Relaxed structures: CaAgF4

In CaAgF4, one F atom in 16 was replaced by Cl or Br. All runs used one cell of 24 atoms, in which the atoms and the lattice relaxed.

Cl substituting for F in CaAgF4 (I4/mcm), 1 in 16, relaxed in r2SCAN (VASP):
24
Lattice="-2.7514 2.8948 5.508 2.8948 -2.7514 5.508 5.5511 5.5511 0.1465" pbc="T T T"
F 1.788 1.063 1.586
F 3.947 4.52 1.677
Ca 2.929 2.796 2.948
Ca 5.586 5.583 2.892
F 1.672 -1.151 3.945
F 3.775 0.952 3.909
F 1.1 1.748 4.106
F 1.755 4.578 4.104
F 3.871 6.694 4.104
F 4.53 3.897 4.201
Ag 2.73 -0.093 5.374
Ag 0.047 2.87 5.589
Ag 2.837 5.66 5.6
Ag 5.749 2.926 5.697
Cl 4 1.177 6.777
F 1.785 -1.038 6.961
F 1.135 1.86 7.094
F 1.822 4.645 7.116
F 3.927 6.75 7.055
F 4.592 4.018 7.185
Ca 5.655 5.657 8.4
Ca 2.868 3.001 8.456
F 1.82 1.171 9.614
F 3.968 4.602 9.709

Cl substituting for F in CaAgF4 (I4/mcm), 1 in 16, relaxed in PBEsol (GPAW) (doubtful: it relaxed to a cell whose proportions differ from the given one's by over 8%):
24
Lattice="-2.749 2.8933 5.4748 2.8933 -2.749 5.4748 5.5386 5.5386 0.1468" pbc="T T T"
F 1.783 1.057 1.575
F 3.931 4.517 1.684
Ca 2.927 2.791 2.935
Ca 5.573 5.568 2.876
F 1.676 -1.146 3.919
F 3.765 0.944 3.873
F 1.088 1.761 4.07
F 1.759 4.58 4.073
F 3.853 6.674 4.071
F 4.529 3.878 4.169
Ag 2.73 -0.092 5.347
Ag 0.043 2.864 5.554
Ag 2.828 5.65 5.566
Ag 5.721 2.9 5.671
Cl 4.001 1.18 6.737
F 1.789 -1.032 6.93
F 1.129 1.855 7.049
F 3.908 6.729 7.016
F 1.823 4.644 7.082
F 4.589 4.003 7.159
Ca 2.863 2.999 8.409
Ca 5.641 5.645 8.351
F 1.833 1.161 9.545
F 3.95 4.601 9.644

Br substituting for F in CaAgF4 (I4/mcm), 1 in 16, relaxed in r2SCAN (VASP):
24
Lattice="-2.7222 2.9447 5.5559 2.9447 -2.7222 5.5559 5.5464 5.5464 0.2297" pbc="T T T"
F 1.768 1.118 1.605
F 4.015 4.508 1.799
Ca 5.591 5.585 3.023
Ca 2.954 2.83 3.053
F 3.662 0.829 3.818
F 1.618 -1.215 4.064
F 1.108 1.762 4.179
F 1.743 4.576 4.215
F 3.888 6.721 4.226
F 4.476 3.948 4.32
Ag 2.743 -0.09 5.417
Ag 0.08 2.914 5.683
Ag 2.866 5.7 5.725
Ag 5.896 3.063 5.821
Br 4.212 1.379 6.572
F 1.882 -0.952 7.065
F 1.23 1.879 7.161
F 1.866 4.699 7.241
F 3.986 6.82 7.188
F 4.619 4.127 7.355
Ca 2.941 3.065 8.608
Ca 5.696 5.702 8.579
F 1.874 1.219 9.735
F 4.059 4.587 9.876

Br substituting for F in CaAgF4 (I4/mcm), 1 in 16, relaxed in PBEsol (GPAW) (doubtful: it relaxed to a cell whose proportions differ from the given one's by over 8%):
24
Lattice="-2.7125 2.9458 5.5267 2.9458 -2.7125 5.5267 5.5509 5.5509 0.2391" pbc="T T T"
F 1.774 1.093 1.589
F 3.998 4.533 1.814
Ca 5.596 5.59 3.009
Ca 2.974 2.843 3.057
F 3.685 0.856 3.817
F 1.631 -1.198 4.026
F 1.109 1.792 4.136
F 1.771 4.6 4.202
F 3.894 6.723 4.199
F 4.51 3.943 4.293
Ag 2.744 -0.085 5.391
Ag 0.081 2.911 5.64
Ag 2.878 5.707 5.703
Ag 5.883 3.053 5.801
Br 4.192 1.362 6.597
F 1.877 -0.952 7.025
F 1.209 1.89 7.116
F 1.889 4.718 7.231
F 3.983 6.812 7.161
F 4.65 4.115 7.34
Ca 5.707 5.713 8.536
Ca 2.959 3.091 8.584
F 1.909 1.226 9.663
F 4.06 4.627 9.82
